Relaxed crystal structures

Rb3NiO2 (P42/mnm), relaxed in r2SCAN+rVV10:
{"group": "P4_2/mnm", "cell": {"a": 6.266, "c": 7.138}, "sites": [["Rb", "2a", 0, 0, 0], ["Rb", "4d", 0, 0.5, 0.25], ["Ni", "2b", 0, 0, 0.5], ["O", "4f", 0.3023, 0.3023, 0]]}

RbNiO2 (I-42d), relaxed in r2SCAN+rVV10:
{"group": "I-42d", "cell": {"a": 5.784, "c": 7.473}, "sites": [["Rb", "4b", 0, 0, 0.5], ["Ni", "4a", 0, 0, 0], ["O", "8d", 0.1044, 0.25, 0.125]]}

RbRuO3 (Pm-3m), relaxed in r2SCAN+rVV10:
{"group": "Pm-3m", "cell": {"a": 3.922}, "sites": [["Rb", "1a", 0, 0, 0], ["Ru", "1b", 0.5, 0.5, 0.5], ["O", "3c", 0, 0.5, 0.5]]}

RbRuO3 (R-3), relaxed in r2SCAN+rVV10:
{"group": "R-3", "cell": {"a": 5.347, "c": 18.711}, "sites": [["Rb", "6c", 0, 0, 0.3601], ["Ru", "6c", 0, 0, 0.1654], ["O", "18f", 0.3307, 0.0623, 0.2235]]}

RbCoO2 (Ima2), relaxed in r2SCAN+rVV10:
{"group": "Ima2", "cell": {"a": 5.653, "b": 8.351, "c": 5.428}, "sites": [["Rb", "4b", 0.25, 0.6302, 0.98], ["Co", "4b", 0.25, 0.1279, -0.0214], ["O", "4a", 0, 0, 0.0579], ["O", "4b", 0.25, 0.3163, 0.1493]]}

Rb2CoO3 (Cmcm), relaxed in r2SCAN+rVV10:
{"group": "Cmcm", "cell": {"a": 12.176, "b": 6.583, "c": 5.81}, "sites": [["Rb", "8g", 0.1509, 0.2785, 0.25], ["Co", "4c", 0, 0.8336, 0.25], ["O", "4a", 0, 0, 0], ["O", "8g", 0.1226, 0.6965, 0.25]]}

Rb2CoO3 (C2/m), relaxed in r2SCAN+rVV10:
{"group": "C2/m", "cell": {"a": 12.004, "b": 5.806, "c": 6.546, "beta": 92.71}, "sites": [["Rb", "4i", 0.0735, 0, 0.7488], ["Rb", "4i", 0.366, 0, 0.6793], ["Co", "4i", 0.2675, 0, 0.1654], ["O", "4e", 0.25, 0.25, 0], ["O", "4i", 0.1656, 0, 0.3488], ["O", "4i", 0.4042, 0, 0.2662]]}
